Relaxed structures: P63mc CdBr2(0001) [4H polytype] on F-43m AlP(111)A

4 cells of CdBr2(0001) on 4 of AlP(111)A, with [2-1-10] along [10-1]; the film is strained by −3.2% and −3.2% in the plane and +3.4% along its normal. The learned potential PET-MAD placed the film on the substrate, for up to three pairs of terminations. DFT then relaxed up to 6 Å on each side of the interface, with the rest of the substrate held and the rest of the film rigid, and the same atoms of each slab alone.

The interface (28 Al, 32 Br, 16 Cd and 28 P atoms), relaxed in r2SCAN+rVV10:
104
Lattice="7.7267 0 0 3.8633 6.6915 0 0 0 60.48" pbc="T T F"
Al 1.931 1.122 7.443
P 9.656 5.578 8.171
P 3.769 2.178 8.342
P 7.817 2.179 8.337
P 5.795 5.691 8.338
Al 5.792 3.353 8.861
Al 9.657 3.514 9.217
Al 7.87 6.611 9.218
Al 11.445 6.611 9.215
P 5.795 3.346 11.33
P 9.659 3.352 11.556
P 7.732 6.688 11.556
P 11.585 6.688 11.555
Al 1.932 1.115 12.279
Al 5.795 1.115 12.279
Al 3.863 4.461 12.279
Al 7.727 4.461 12.279
P 1.932 1.115 14.645
P 5.795 1.115 14.645
P 3.863 4.461 14.645
P 7.727 4.461 14.645
Al 3.863 2.231 15.434
Al 7.727 2.231 15.434
Al 5.795 5.576 15.434
Al 9.658 5.576 15.434
P 3.863 2.231 17.8
P 7.727 2.231 17.8
P 5.795 5.576 17.8
P 9.658 5.576 17.8
Al 0 0 18.588
Al 3.863 0 18.588
Al 1.932 3.346 18.588
Al 5.795 3.346 18.588
P 0 0 20.954
P 3.863 0 20.954
P 1.932 3.346 20.954
P 5.795 3.346 20.954
Al 1.932 1.115 21.743
Al 5.795 1.115 21.743
Al 3.863 4.461 21.743
Al 7.727 4.461 21.743
P 1.923 1.105 24.104
P 5.803 1.105 24.104
P 3.863 4.466 24.104
P 7.727 4.456 24.113
Al 3.863 2.225 24.838
Al 7.726 2.216 24.943
Al 5.787 5.576 24.944
Al 9.667 5.576 24.944
P 7.726 2.004 27.311
P 3.862 2.223 27.251
P 5.605 5.679 27.312
P 9.85 5.68 27.312
Al 5.929 3.417 27.433
Al 9.522 3.418 27.434
Al 7.727 6.528 27.433
Br 5.807 3.345 30.508
Br 9.654 3.346 30.508
Br 3.867 6.686 30.495
Br 7.731 6.676 30.508
Cd 1.905 1.092 32.12
Cd 5.83 1.092 32.121
Cd 3.868 4.491 32.121
Cd 7.731 4.455 32.165
Br 3.867 2.224 33.7
Br 7.731 2.228 33.768
Br 5.802 5.569 33.768
Br 9.66 5.569 33.768
Br 1.932 3.335 36.912
Br 5.795 3.335 36.912
Br 3.863 6.681 36.912
Br 7.727 6.681 36.912
Cd 3.863 2.22 38.544
Cd 7.727 2.22 38.544
Cd 5.795 5.566 38.544
Cd 9.658 5.566 38.544
Br 1.932 1.104 40.179
Br 5.795 1.104 40.179
Br 3.863 4.45 40.179
Br 7.727 4.45 40.179
Br 1.932 3.335 43.433
Br 5.796 3.335 43.433
Br 3.864 6.681 43.433
Br 7.727 6.681 43.433
Cd 1.932 1.105 45.063
Cd 5.796 1.105 45.063
Cd 3.864 4.451 45.063
Cd 7.727 4.451 45.063
Br 3.864 2.22 46.699
Br 7.728 2.22 46.699
Br 5.796 5.566 46.699
Br 9.659 5.566 46.699
Br 1.934 3.339 49.922
Br 5.797 3.339 49.922
Br 3.865 6.684 49.922
Br 7.729 6.684 49.922
Cd 3.866 2.223 51.548
Cd 7.729 2.223 51.548
Cd 5.798 5.569 51.548
Cd 9.661 5.569 51.548
Br 1.933 1.109 53.18
Br 5.796 1.109 53.18
Br 3.865 4.455 53.18
Br 7.728 4.455 53.18

The strained slab of P63mc CdBr2(0001) [4H polytype] alone (32 Br and 16 Cd atoms), relaxed in r2SCAN+rVV10:
48
Lattice="7.7267 0 0 3.8633 6.6915 0 0 0 35.84" pbc="T T F"
Br 1.931 3.331 6.558
Br 5.794 3.331 6.558
Br 3.863 6.676 6.558
Br 7.726 6.676 6.558
Cd 1.932 1.102 8.187
Cd 5.795 1.102 8.187
Cd 3.863 4.448 8.187
Cd 7.727 4.448 8.187
Br 3.864 2.215 9.811
Br 7.727 2.215 9.811
Br 5.796 5.561 9.811
Br 9.659 5.561 9.811
Br 1.931 3.333 13.014
Br 5.795 3.333 13.014
Br 3.863 6.678 13.014
Br 7.726 6.678 13.014
Cd 3.863 2.218 14.646
Cd 7.727 2.218 14.646
Cd 5.795 5.563 14.646
Cd 9.658 5.563 14.646
Br 1.931 1.102 16.281
Br 5.795 1.102 16.281
Br 3.863 4.448 16.281
Br 7.726 4.448 16.281
Br 1.932 3.333 19.536
Br 5.796 3.333 19.536
Br 3.864 6.679 19.536
Br 7.727 6.679 19.536
Cd 1.932 1.103 21.166
Cd 5.796 1.103 21.166
Cd 3.864 4.448 21.166
Cd 7.727 4.448 21.166
Br 3.864 2.218 22.801
Br 7.727 2.218 22.801
Br 5.796 5.563 22.801
Br 9.659 5.563 22.801
Br 1.933 3.336 26.024
Br 5.797 3.336 26.024
Br 3.865 6.682 26.024
Br 7.728 6.682 26.024
Cd 3.866 2.221 27.65
Cd 7.729 2.221 27.65
Cd 5.798 5.567 27.65
Cd 9.661 5.567 27.65
Br 1.933 1.107 29.282
Br 5.796 1.107 29.282
Br 3.865 4.452 29.282
Br 7.728 4.452 29.282

The interface (28 Al, 32 Br, 16 Cd and 28 P atoms), relaxed in r2SCAN+rVV10:
104
Lattice="7.7267 0 0 3.8633 6.6915 0 0 0 60.48" pbc="T T F"
P 3.901 2.259 6.817
P 7.685 2.257 6.816
P 5.793 5.533 6.815
Al 0.399 0.234 7.808
Al 3.464 0.234 7.809
Al 1.93 2.893 7.809
Al 5.794 3.351 7.776
P 9.658 3.374 10.127
P 7.748 6.683 10.128
P 11.57 6.683 10.126
P 5.795 3.35 10.154
Al 1.931 1.119 10.921
Al 5.796 1.139 10.914
Al 3.88 4.456 10.915
Al 7.71 4.455 10.915
P 1.932 1.115 13.288
P 5.795 1.115 13.288
P 3.863 4.461 13.288
P 7.727 4.461 13.288
Al 3.863 2.231 14.077
Al 7.727 2.231 14.077
Al 5.795 5.576 14.077
Al 9.658 5.576 14.077
P 3.863 2.231 16.442
P 7.727 2.231 16.442
P 5.795 5.576 16.442
P 9.658 5.576 16.442
Al 0 0 17.231
Al 3.863 0 17.231
Al 1.932 3.346 17.231
Al 5.795 3.346 17.231
P 0 0 19.597
P 3.863 0 19.597
P 1.932 3.346 19.597
P 5.795 3.346 19.597
Al 1.932 1.115 20.385
Al 5.795 1.115 20.385
Al 3.863 4.461 20.385
Al 7.727 4.461 20.385
P 3.865 4.462 22.72
P 1.873 1.151 22.766
P 5.856 1.151 22.765
P 7.728 4.394 22.766
Al 3.865 2.214 23.438
Al 5.812 5.587 23.437
Al 9.644 5.587 23.436
Al 7.728 2.232 23.846
P 3.867 2.245 25.777
P 5.789 5.572 25.776
P 9.673 5.574 25.777
Al 3.867 0.003 25.992
P 7.733 2.233 26.43
Al 2.168 3.483 26.857
Al 5.571 3.48 26.854
Al 3.868 6.428 26.856
P 3.874 4.463 28.302
Br 7.787 2.25 30.932
Br 3.924 2.204 31.026
Br 5.89 5.615 31.02
Br 9.678 5.619 31.027
Cd 0.061 0.023 32.598
Cd 1.989 3.363 32.599
Cd 5.86 3.363 32.599
Cd 3.923 0.019 32.701
Br 3.925 4.481 34.223
Br 1.964 1.151 34.256
Br 5.889 1.153 34.258
Br 7.788 4.447 34.257
Br 0.077 0.026 37.457
Br 3.941 0.026 37.457
Br 2.009 3.372 37.457
Br 5.872 3.372 37.457
Cd 3.941 2.257 39.089
Cd 7.804 2.257 39.089
Cd 5.872 5.603 39.089
Cd 9.736 5.603 39.089
Br 2.009 1.141 40.724
Br 5.872 1.141 40.724
Br 3.941 4.487 40.724
Br 7.804 4.487 40.724
Br 0.078 0.026 43.978
Br 3.941 0.026 43.978
Br 2.01 3.372 43.978
Br 5.873 3.372 43.978
Cd 2.01 1.142 45.609
Cd 5.873 1.142 45.609
Cd 3.941 4.488 45.609
Cd 7.805 4.488 45.609
Br 3.941 2.257 47.244
Br 7.805 2.257 47.244
Br 5.873 5.603 47.244
Br 9.736 5.603 47.244
Br 0.079 0.03 50.467
Br 3.942 0.03 50.467
Br 2.011 3.376 50.467
Br 5.874 3.376 50.467
Cd 3.943 2.26 52.093
Cd 7.807 2.26 52.093
Cd 5.875 5.606 52.093
Cd 9.738 5.606 52.093
Br 2.01 1.146 53.725
Br 5.874 1.146 53.725
Br 3.942 4.492 53.725
Br 7.805 4.492 53.725
